Relaxed surfaces of Co2Pd2Sc2InCd (P4mm)

Miller indices refer to the conventional cell with roughly a = 4.5 Å, c = 6.4 Å. A slab's termination, or an adsorbate's site, needn't be the most stable one. Unless it was free, the lattice is the bulk crystal's, which may come from another functional.

A (001) slab (4 Cd, 8 Co, 4 In, 8 Pd and 8 Sc atoms), relaxed in r2SCAN with the first 16 atoms held:
32
Lattice="6.2666 0 0 0 6.4623 0 0 0 26.1338" pbc="T T F"
Co 1.567 1.616 10.656
Co 4.7 1.616 10.656
Co 1.567 4.847 10.656
Co 4.7 4.847 10.656
Sc 0 0 12.23
Cd 3.133 0 12.167
Cd 0 3.231 12.167
Sc 3.133 3.231 12.23
Pd 1.567 1.616 13.904
Pd 4.7 1.616 13.904
Pd 1.567 4.847 13.904
Pd 4.7 4.847 13.904
In 0 0 15.628
Sc 3.133 0 15.563
Sc 0 3.231 15.563
In 3.133 3.231 15.628
Pd 1.567 1.616 7.59
Pd 4.7 1.616 7.59
Pd 1.567 4.847 7.59
Pd 4.7 4.847 7.59
In 0 0 9.132
Sc 3.133 0 9.093
Sc 0 3.231 9.093
In 3.133 3.231 9.132
Co 1.567 1.616 17.136
Co 4.7 1.616 17.136
Co 1.567 4.847 17.136
Co 4.7 4.847 17.136
Sc 0 0 18.604
Cd 3.133 0 18.615
Cd 0 3.231 18.615
Sc 3.133 3.231 18.604

A (100) slab (6 Cd, 12 Co, 6 In, 12 Pd and 12 Sc atoms), relaxed in r2SCAN with the first 16 atoms held:
48
Lattice="6.4539 0 0 0 9.0017 0 0 0 26.1469" pbc="T T F"
Sc 1.564 0.277 11.949
In 4.962 0.277 11.949
Pd 3.238 2.527 11.949
Co 6.444 2.527 11.949
Sc 1.564 4.777 11.949
In 4.962 4.777 11.949
Pd 3.238 7.028 11.949
Co 6.444 7.028 11.949
Pd 3.238 0.346 14.198
Co 6.444 0.346 14.198
Cd 1.501 2.596 14.198
Sc 4.897 2.596 14.198
Pd 3.238 4.847 14.198
Co 6.444 4.847 14.198
Cd 1.501 7.097 14.198
Sc 4.897 7.097 14.198
In 4.933 0.14 7.319
In 4.933 4.641 7.319
Sc 1.59 0.153 7.488
Sc 1.59 4.654 7.488
Co 6.342 2.349 7.574
Pd 3.334 2.4 7.558
Pd 3.334 6.901 7.558
Co 6.342 6.85 7.574
Pd 3.239 0.202 9.677
Co 6.451 0.215 9.661
Cd 1.511 2.461 9.694
Sc 4.887 2.473 9.726
Pd 3.239 4.703 9.677
Co 6.451 4.716 9.661
Cd 1.511 6.962 9.694
Sc 4.887 6.974 9.726
Sc 1.567 0.392 16.427
In 4.949 0.4 16.443
Pd 3.241 2.657 16.448
Sc 1.567 4.892 16.427
In 4.949 4.901 16.443
Pd 3.241 7.158 16.448
Co 6.43 2.651 16.508
Co 6.43 7.152 16.508
Pd 3.176 0.445 18.579
Co 0.084 0.467 18.561
Pd 3.176 4.945 18.579
Co 0.084 4.968 18.561
Sc 4.843 2.692 18.663
Sc 4.843 7.192 18.663
Cd 1.557 2.699 18.785
Cd 1.557 7.2 18.785

A (112) slab (6 Cd, 12 Co, 6 In, 12 Pd and 12 Sc atoms), relaxed in r2SCAN with the first 16 atoms held:
48
Lattice="6.2666 0 0 0 9.1331 0 0 0 26.4821" pbc="T T F"
Cd 0 3.335 12.017
Co 1.567 1.124 12.089
Co 4.7 1.124 12.089
Sc 3.133 3.38 12.061
Pd 1.567 5.706 12.104
Pd 4.7 5.706 12.104
Sc 3.133 8.021 12.136
In 0 8.067 12.182
Cd 3.133 1.049 14.3
Sc 0 1.093 14.344
Pd 1.567 3.42 14.387
Pd 4.7 3.42 14.387
Sc 0 5.735 14.419
Co 1.567 7.971 14.372
Co 4.7 7.971 14.372
In 3.133 5.781 14.466
Cd 0 7.893 7.355
Sc 3.133 3.412 7.602
In 0 3.48 7.552
Co 1.539 5.701 7.592
Co 4.728 5.701 7.592
Sc 3.133 7.978 7.575
Pd 1.476 1.118 7.665
Pd 4.791 1.118 7.665
Cd 3.133 5.62 9.741
Co 1.579 3.405 9.782
Co 4.688 3.405 9.782
Sc 0 5.64 9.774
Pd 1.556 7.971 9.8
Pd 4.711 7.971 9.8
Sc 0 1.174 9.895
In 3.133 1.2 9.899
Cd 0 7.921 16.581
Sc 3.133 7.954 16.59
Pd 1.577 1.153 16.678
Pd 4.689 1.153 16.678
In 0 3.492 16.732
Sc 3.133 3.462 16.711
Co 1.553 5.693 16.684
Co 4.713 5.693 16.684
Pd 1.685 7.948 18.824
Pd 4.582 7.948 18.824
Sc 0 1.064 18.893
Co 1.548 3.324 18.872
Co 4.719 3.324 18.872
Cd 3.133 5.557 18.923
Sc 0 5.697 18.877
In 3.133 1.203 19.16

A (113) slab (12 Cd, 24 Co, 12 In, 24 Pd and 24 Sc atoms), relaxed in r2SCAN with the first 40 atoms held:
96
Lattice="6.2666 0 0 0 23.2908 0 0 0 25.1461" pbc="T T F"
Sc 0 4.444 10.533
Cd 3.133 4.409 10.481
Cd 0 16.054 10.481
Sc 3.133 16.089 10.533
Pd 1.567 6.716 11.031
Pd 4.7 6.716 11.031
Pd 1.567 18.361 11.031
Pd 4.7 18.361 11.031
Sc 0 8.98 11.517
Sc 3.133 20.626 11.517
In 3.133 9.017 11.571
In 0 20.662 11.571
Co 1.567 11.182 11.909
Co 4.7 11.182 11.909
Co 1.567 22.828 11.909
Co 4.7 22.828 11.909
Cd 0 1.719 12.272
Sc 3.133 1.754 12.324
Sc 0 13.399 12.324
Cd 3.133 13.365 12.272
Pd 1.567 4.027 12.822
Pd 4.7 4.027 12.822
Pd 1.567 15.672 12.822
Pd 4.7 15.672 12.822
Sc 3.133 6.291 13.308
Sc 0 17.936 13.308
In 0 6.327 13.362
In 3.133 17.972 13.362
Co 1.567 8.493 13.7
Co 4.7 8.493 13.7
Co 1.567 20.138 13.7
Co 4.7 20.138 13.7
Cd 0 10.675 14.063
Sc 3.133 10.71 14.115
Cd 3.133 22.321 14.063
Sc 0 22.355 14.115
Pd 1.567 1.337 14.613
Pd 4.7 1.337 14.613
Pd 1.567 12.982 14.613
Pd 4.7 12.982 14.613
Pd 1.551 0.461 7.662
Pd 4.716 0.461 7.662
Pd 1.583 12.107 7.662
Pd 4.684 12.107 7.662
In 0 2.702 7.934
In 3.133 14.347 7.934
Sc 3.133 2.683 7.989
Sc 0 14.329 7.989
Co 1.507 4.9 8.402
Co 4.76 4.9 8.402
Co 1.627 16.546 8.402
Co 4.64 16.546 8.402
Cd 0 7.121 8.615
Cd 3.133 18.767 8.615
Sc 3.133 7.124 8.832
Sc 0 18.769 8.832
Pd 1.522 9.366 9.275
Pd 4.745 9.366 9.275
Pd 1.611 21.012 9.275
Pd 4.655 21.012 9.275
In 3.133 0.016 9.804
Sc 3.133 11.628 9.758
In 0 11.661 9.804
Sc 0 23.273 9.758
Co 1.574 2.217 10.108
Co 4.693 2.217 10.108
Co 1.56 13.862 10.108
Co 4.707 13.862 10.108
Sc 0 3.585 15.05
Sc 3.133 15.231 15.05
In 3.133 3.61 15.093
In 0 15.255 15.093
Co 1.585 5.793 15.483
Co 4.682 5.793 15.483
Co 1.548 17.438 15.483
Co 4.718 17.438 15.483
Sc 0 8.022 15.92
Cd 3.133 7.966 15.922
Cd 0 19.611 15.922
Sc 3.133 19.667 15.92
Pd 1.657 10.31 16.283
Pd 4.609 10.31 16.283
Pd 1.476 21.955 16.283
Pd 4.791 21.955 16.283
Sc 3.133 0.88 16.786
Sc 0 12.525 16.786
In 0 0.921 17.051
In 3.133 12.567 17.051
Co 1.568 3.078 17.162
Co 4.699 3.078 17.162
Co 1.565 14.724 17.162
Co 4.701 14.724 17.162
Sc 3.133 5.273 17.545
Sc 0 16.918 17.545
Cd 0 5.258 17.553
Cd 3.133 16.904 17.553
